Relaxed structures from a DFT study of an O vacancy near the interface of amorphous HfO2 on amorphous In3GaZn2O8

They can include metastable forms and reference structures, such as a clean host or a free molecule. Learned potentials proposed many of the starting structures, and made any amorphous part.

A reaction's end (Ga10H2Hf40In30O159Zn20), relaxed in r2SCAN:
261
Lattice="11 0 0 0 11 0 0 0 26.6804" pbc="T T T"
O 4.344 5.712 0.342
In 1.723 9.234 0.267
O 5.064 10.983 0.52
Ga 0.846 4.058 0.739
O 3.465 8.235 0.742
In 9.631 1.812 0.949
O 10.519 5.373 0.916
Zn 5.064 1.854 1.069
O 0.4 7.769 1.131
O 6.996 5.275 1.436
Zn 6.909 7.37 1.434
O 7.431 9.624 1.489
O 8.857 7.316 1.603
In 9.629 9.367 1.799
O 0.578 2.594 1.911
O 0.717 10.185 1.924
In 1.877 0.932 2.007
O 1.938 5.016 2.002
In 4.863 9.48 1.963
In 3.658 6.478 2.118
Zn 7.226 0.4 2.252
In 8.881 5.242 2.334
O 3.566 2.146 2.405
Ga 0.732 6.433 2.402
O 9.243 0.387 2.482
O 6.404 2.249 2.521
Zn 5.917 4.098 2.47
O 9.134 3.179 2.759
O 5.385 7.585 2.775
O 3.14 10.39 2.961
Zn 3.022 3.769 3.314
O 2.116 7.302 3.309
O 4.59 4.997 3.49
O 5.806 10.685 3.538
O 10.518 5.882 3.671
In 1.567 9.216 3.742
Zn 4.284 0.858 3.802
O 10.287 9.073 3.9
Zn 7.748 2.4 3.96
In 10.985 3.398 3.965
O 0.703 1.283 4.241
O 7.895 5.62 4.228
In 9.971 0.118 4.516
In 5.775 6.571 4.667
In 9.25 7.361 4.669
O 1.859 3.871 4.837
O 7.291 8.081 4.901
O 8.032 0.677 4.955
In 6.657 9.939 5.327
O 3.531 1.374 5.447
O 9.799 3.661 5.639
O 7.06 3.082 5.665
O 3.866 6.897 5.735
Ga 8.09 4.641 5.837
O 1.878 9.193 5.808
In 1.564 1.318 6.196
In 2.62 5.251 6.216
O 6.315 5.478 6.349
O 4.755 9.714 6.347
O 10.72 0.088 6.515
O 9.903 7.981 6.539
Ga 3.401 8.447 6.598
Ga 4.263 0.433 6.863
Zn 5.496 3.583 6.852
In 7.641 1.436 6.966
Zn 0.324 9.211 6.969
O 7.473 10.363 7.211
O 5.574 1.576 7.406
O 8.817 5.361 7.415
O 1.012 5.577 7.442
O 3.815 4.203 7.501
In 10.562 4.026 7.663
O 2.723 0.369 7.838
O 0.865 2.336 7.917
Ga 9.143 7.104 7.921
O 9.09 2.346 8.083
Zn 6.445 6.051 8.147
O 2.967 8.108 8.404
In 10.348 0.61 8.555
O 7.546 7.585 8.738
O 6.361 4.073 8.785
O 0.533 9.77 8.865
Zn 1.42 6.724 8.969
In 7.043 9.693 9.099
O 10.41 7.052 9.265
Zn 5.423 1.331 9.414
Zn 2.113 2.066 9.375
In 4.349 4.47 9.545
In 2.65 9.952 9.463
O 4.948 10.408 9.583
O 7.293 1.208 9.701
O 9.082 10.059 9.716
In 8.028 3.364 9.764
O 10.035 4.281 9.791
O 5.329 6.419 9.756
O 4 2.468 9.888
O 2.675 5.663 10.187
Ga 10.528 8.817 10.263
O 10.453 1.252 10.505
O 2.298 0.544 10.723
In 3.745 7.378 10.697
O 1.322 7.948 10.737
Ga 9.788 5.948 10.769
In 6.981 7.073 11.059
O 6.599 9.095 11.132
In 8.565 0.594 11.239
O 1.654 3.042 11.172
O 8.001 5.287 11.181
O 9.156 7.699 11.306
In 10.617 3.078 11.61
O 3.505 9.2 11.58
Ga 5.132 10.161 11.566
O 8.503 2.721 11.781
Zn 0.771 0.415 11.858
In 3.575 1.972 11.936
O 4.045 4.107 12.091
In 2.046 4.872 12.081
O 10.824 9.716 12.056
O 5.435 0.919 12.21
O 10.859 5.282 12.165
O 5.206 6.843 12.454
In 1.36 8.37 12.798
Zn 8.106 4.259 12.926
O 8.04 10.691 12.987
O 10.809 1.54 13.149
In 9.099 8.816 13.086
Ga 4.956 5.186 13.23
O 2.237 6.504 13.443
O 2.603 1.021 13.536
O 6.414 4.227 13.746
O 5.217 9.887 13.661
O 1.216 3.952 13.948
O 7.645 7.617 13.92
O 10.652 7.585 13.878
Zn 5.793 8.045 13.944
Hf 6.387 0.439 14.206
Hf 0.047 5.679 14.339
Zn 3.403 10.412 14.313
O 9.304 4.578 14.451
Zn 9.818 0.719 14.697
Hf 1.204 2.07 14.677
O 2.277 8.803 14.694
O 5.205 1.964 15.025
O 4.292 5.324 14.99
O 0.55 10.997 15.329
O 8.12 0.352 15.361
Hf 3.079 6.988 15.414
Zn 8.262 6.711 15.475
O 4.87 7.991 15.648
O 10.455 2.388 15.704
Hf 5.827 3.922 15.708
O 1.324 6.034 15.966
H 9.816 6.227 15.982
O 2.49 2.465 16.198
O 5.903 10.813 16.184
O 7.469 2.725 16.277
O 7.017 5.415 16.339
O 3.203 10.799 16.251
Hf 9.188 3.769 16.413
Hf 1.437 9.819 16.613
Hf 4.376 1.293 16.83
O 7.629 7.942 16.98
O 10.984 8.49 17.238
Hf 5.799 8.942 17.187
Hf 7.772 0.817 17.299
O 4.761 3.421 17.321
O 2.607 7.861 17.345
O 0.044 4.23 17.529
O 9.466 10.638 17.644
Hf 1.909 3.356 17.879
Hf 0.632 6.605 17.852
H 9.752 6.845 17.925
O 9.189 2.063 18.208
O 8.617 4.64 18.177
Hf 9.132 8.667 18.248
O 5.938 1.27 18.325
Hf 7.079 6.025 18.345
O 5.319 7.374 18.404
O 1.321 10.752 18.433
O 4.488 9.881 18.531
O 7.216 9.995 18.503
O 3.327 1.955 18.662
O 2.168 5.139 18.777
O 0.793 2.185 19.053
Hf 10.468 0.533 19.187
Hf 3.602 8.115 19.334
Hf 5.227 3.009 19.434
Hf 10.02 3.659 19.424
O 5.985 4.825 19.357
O 10.678 5.785 19.639
O 8.238 7.182 19.571
O 1.427 7.647 19.68
O 10.058 9.402 19.927
Hf 2.512 0.647 20.046
Hf 5.916 10.681 20.023
O 6.793 2.429 20.522
O 4.502 1.009 20.704
O 9.805 1.895 20.68
O 8.695 4.464 20.738
Hf 1.505 5.696 20.7
O 3.59 6.589 20.688
O 2.695 9.654 20.688
O 5.096 9.031 20.917
O 0.632 0.154 20.962
O 4.264 3.68 21.139
O 0.489 3.912 21.077
Hf 9.259 6.323 21.157
Hf 0.682 9.044 21.183
O 7.342 10.65 21.387
O 2.286 1.877 21.692
O 0.091 6.964 21.915
Hf 7.468 3.46 22.008
Hf 0.295 2.082 22.067
Hf 4.391 5.475 22.218
O 8.033 7.605 22.154
O 6.401 5.188 22.394
Hf 4.132 2.119 22.632
O 2.253 5.599 22.582
Hf 3.904 9.102 22.569
Hf 8.179 9.522 22.69
O 1.957 8.542 22.814
O 10.202 9.411 22.778
O 8.838 5.334 23.101
O 4.193 10.998 23.107
O 6.171 2.331 23.267
O 8.884 2.573 23.279
O 4.794 7.346 23.289
O 4.034 4.026 23.624
O 0.613 0.627 23.727
O 0.428 3.197 23.81
Hf 7.247 6.573 23.822
Hf 1.342 6.857 23.838
O 7.237 8.639 24.296
O 8.604 10.901 24.282
O 3.202 1.802 24.542
Hf 9.736 4.161 24.529
Hf 7.507 1.69 24.693
Hf 10.502 10.223 24.691
O 6.125 0.168 24.934
O 10.917 5.882 24.904
O 3.728 9.174 24.869
O 5.741 5.765 25.012
O 2.793 6.289 25.078
O 0.576 8.479 25.243
Hf 4.12 0.092 25.254
Hf 1.178 1.863 25.266
O 8.055 3.491 25.499
O 8.381 6.272 25.519
Hf 3.871 4.294 25.593
Hf 4.477 7.362 25.6
Hf 7.274 9.868 26.091
O 10.84 0.54 26.203
O 10.608 3.102 26.2
O 9.286 9.125 26.228
O 5.306 3.113 26.334
O 2.179 3.483 26.278
Zn 6.767 4.668 26.309
Hf 10.026 7.088 26.356
O 2.385 0.291 26.516
O 6.022 8.274 26.592
O 7.914 0.947 26.667

A reaction's end (Ga10Hf40In30O159Zn20), relaxed in r2SCAN:
259
Lattice="11 0 0 0 11 0 0 0 26.6804" pbc="T T T"
O 4.368 5.697 0.327
In 1.75 9.24 0.304
O 5.098 10.948 0.483
Ga 0.834 4.063 0.74
O 3.503 8.225 0.714
In 9.617 1.811 0.95
O 10.49 5.351 0.867
Zn 5.075 1.822 1.073
O 0.445 7.723 1.106
O 6.995 5.258 1.413
Zn 6.915 7.358 1.432
O 8.867 7.313 1.54
O 7.437 9.638 1.474
In 9.636 9.357 1.809
O 0.552 2.593 1.877
O 0.719 10.16 1.919
O 1.939 5.009 1.999
In 4.861 9.476 1.976
In 1.825 0.936 2.121
In 3.678 6.454 2.113
In 8.882 5.243 2.314
Zn 7.256 0.35 2.38
O 3.555 2.138 2.379
Ga 0.761 6.435 2.423
O 9.261 0.374 2.468
O 6.391 2.204 2.521
Zn 5.943 4.072 2.488
O 9.116 3.174 2.719
O 5.403 7.57 2.747
O 3.144 10.38 2.956
Zn 3.027 3.748 3.335
O 2.152 7.3 3.309
O 4.591 4.977 3.477
O 5.798 10.638 3.56
O 10.528 5.847 3.652
Zn 4.319 0.874 3.769
In 1.586 9.205 3.79
Zn 7.768 2.406 3.942
In 10.96 3.414 3.948
O 10.299 9.033 3.892
O 0.718 1.278 4.191
O 7.887 5.598 4.203
In 9.995 0.087 4.52
In 5.777 6.551 4.657
In 9.262 7.339 4.694
O 8.034 0.648 4.906
O 1.848 3.801 4.866
O 7.293 8.042 4.917
O 3.552 1.388 5.407
In 6.662 9.895 5.353
O 7.039 3.068 5.628
O 9.775 3.663 5.632
Ga 8.068 4.634 5.826
O 3.889 6.867 5.753
O 1.907 9.139 5.852
In 1.577 1.447 6.156
In 2.604 5.244 6.2
O 6.303 5.447 6.342
O 4.769 9.697 6.405
O 10.779 0.103 6.502
O 9.896 7.994 6.564
Ga 3.431 8.407 6.627
Ga 4.258 0.435 6.815
Zn 5.47 3.56 6.8
In 7.639 1.42 6.894
Zn 0.336 9.212 6.968
O 7.515 10.355 7.213
O 5.579 1.555 7.401
O 8.788 5.36 7.424
O 0.991 5.585 7.428
O 3.774 4.131 7.469
In 10.545 4.034 7.642
O 2.733 0.455 7.826
O 0.846 2.361 7.933
Ga 9.107 7.112 7.923
O 9.075 2.318 8.049
Zn 6.451 6.036 8.132
In 10.347 0.593 8.523
O 2.982 8.099 8.457
O 6.343 4.048 8.752
O 7.511 7.594 8.756
O 0.544 9.752 8.89
Zn 1.361 6.681 8.972
In 7.022 9.713 9.093
Zn 2.144 2.091 9.341
O 10.352 7.022 9.289
Zn 5.399 1.327 9.379
In 2.656 10.015 9.39
In 4.347 4.466 9.475
O 4.899 10.403 9.63
O 7.265 1.15 9.722
In 8.02 3.292 9.668
O 5.308 6.416 9.739
O 9.077 10.003 9.73
O 10.004 4.257 9.805
O 4.012 2.48 9.931
O 2.672 5.615 10.166
Ga 10.519 8.773 10.259
O 10.398 1.227 10.485
In 3.683 7.414 10.562
O 2.306 0.549 10.725
Ga 9.727 5.911 10.784
O 1.271 7.825 10.758
In 6.936 7.113 11.024
O 7.905 5.272 11.101
In 8.534 0.502 11.236
O 1.638 3.029 11.178
O 6.605 9.158 11.186
O 9.111 7.646 11.353
In 10.593 3.048 11.563
O 3.447 9.165 11.638
Ga 5.075 10.16 11.582
Zn 0.737 0.378 11.772
O 8.473 2.666 11.767
In 3.549 1.958 11.95
In 2.054 4.86 12.042
O 10.822 9.68 12.042
O 4.037 4.065 12.207
O 10.77 5.222 12.223
O 5.437 0.927 12.274
O 5.174 6.835 12.463
Zn 7.653 4.095 12.614
In 1.411 8.395 12.765
O 10.831 1.502 13.099
In 9.121 8.775 13.113
O 8.141 10.728 13.107
Ga 4.89 5.222 13.293
O 2.207 6.484 13.464
O 2.6 1.007 13.58
O 5.152 9.897 13.682
O 6.436 4.398 13.918
O 10.699 7.621 13.935
Zn 5.724 8.071 13.894
O 1.239 3.935 13.955
O 7.584 7.703 13.95
Hf 6.332 0.444 14.219
Hf 0.162 5.714 14.279
Zn 3.345 10.387 14.343
Zn 9.716 0.688 14.547
Hf 1.161 2.054 14.641
O 2.226 8.79 14.734
O 4.2 5.303 15.041
O 5.199 1.972 15.108
O 9.412 5.272 15.17
O 8.039 0.531 15.419
Zn 7.947 6.615 15.427
Hf 3.068 7.005 15.424
O 0.417 10.964 15.381
O 10.342 2.44 15.508
O 4.857 7.973 15.667
Hf 5.707 3.94 15.838
O 1.302 6.049 15.984
O 2.414 2.353 16.22
O 5.819 10.765 16.171
O 3.076 10.724 16.305
O 7.412 2.877 16.435
Hf 9.257 3.737 16.521
O 6.71 5.533 16.488
Hf 1.31 9.79 16.64
Hf 4.304 1.195 16.854
O 7.671 7.94 16.995
Hf 5.816 8.929 17.176
Hf 7.762 0.931 17.333
O 4.525 3.445 17.382
O 2.572 7.822 17.378
O 10.783 8.222 17.368
O 0.164 4.164 17.555
O 9.471 10.723 17.678
Hf 2.056 3.328 17.902
Hf 0.881 6.569 17.924
O 8.757 4.866 18.114
O 9.246 2.164 18.195
O 5.916 1.292 18.301
Hf 9.035 8.816 18.328
Hf 7.085 6.059 18.406
O 5.364 7.423 18.479
O 4.515 9.911 18.514
O 7.222 10.04 18.492
O 1.263 10.701 18.46
O 3.341 1.841 18.671
O 2.257 5.158 18.812
O 0.885 2.185 19.107
Hf 10.491 0.592 19.233
O 6.024 4.776 19.336
Hf 10.123 3.739 19.44
Hf 3.675 8.175 19.435
Hf 5.221 2.993 19.473
O 8.376 7.247 19.519
O 10.741 5.887 19.564
O 1.529 7.686 19.735
O 10.056 9.483 19.968
Hf 5.912 10.723 20.034
Hf 2.496 0.68 20.118
O 6.833 2.405 20.483
O 8.688 4.529 20.639
O 4.516 1.045 20.727
O 9.827 1.984 20.678
O 3.656 6.599 20.724
O 2.712 9.714 20.729
Hf 1.575 5.745 20.757
O 5.092 9.06 20.913
O 0.621 0.193 21.009
O 4.276 3.699 21.144
O 0.489 3.998 21.073
Hf 9.322 6.345 21.173
Hf 0.702 9.083 21.218
O 7.363 10.635 21.356
O 2.287 1.929 21.729
O 0.147 6.976 21.903
Hf 7.542 3.456 21.966
Hf 0.289 2.123 22.128
O 8.057 7.601 22.102
Hf 4.448 5.491 22.272
O 6.452 5.172 22.372
O 2.297 5.62 22.609
Hf 3.926 9.119 22.627
Hf 4.158 2.145 22.668
Hf 8.223 9.52 22.67
O 1.987 8.562 22.823
O 10.245 9.386 22.782
O 8.898 5.332 23.034
O 4.187 0.026 23.105
O 6.219 2.341 23.2
O 8.959 2.584 23.233
O 4.854 7.355 23.274
O 4.074 4.033 23.638
O 0.604 0.662 23.727
O 0.476 3.244 23.817
Hf 7.286 6.57 23.814
Hf 1.377 6.881 23.886
O 8.646 10.912 24.219
O 7.291 8.637 24.258
Hf 9.757 4.191 24.545
O 3.234 1.832 24.559
Hf 7.545 1.675 24.652
Hf 10.519 10.225 24.716
O 3.797 9.17 24.838
O 6.149 0.174 24.888
O 10.955 5.891 24.898
O 5.779 5.763 24.988
O 2.829 6.296 25.075
O 0.611 8.488 25.244
Hf 4.136 0.101 25.265
Hf 1.194 1.856 25.297
O 8.037 3.503 25.418
O 8.443 6.226 25.452
Hf 3.872 4.274 25.613
Hf 4.523 7.355 25.615
Hf 7.283 9.889 26.094
O 10.855 0.526 26.207
O 10.594 3.079 26.166
O 9.293 9.128 26.197
O 5.305 3.089 26.327
O 2.164 3.5 26.271
Zn 6.757 4.628 26.305
Hf 10.044 7.095 26.36
O 2.395 0.276 26.468
O 6.087 8.247 26.545
O 7.949 0.95 26.59
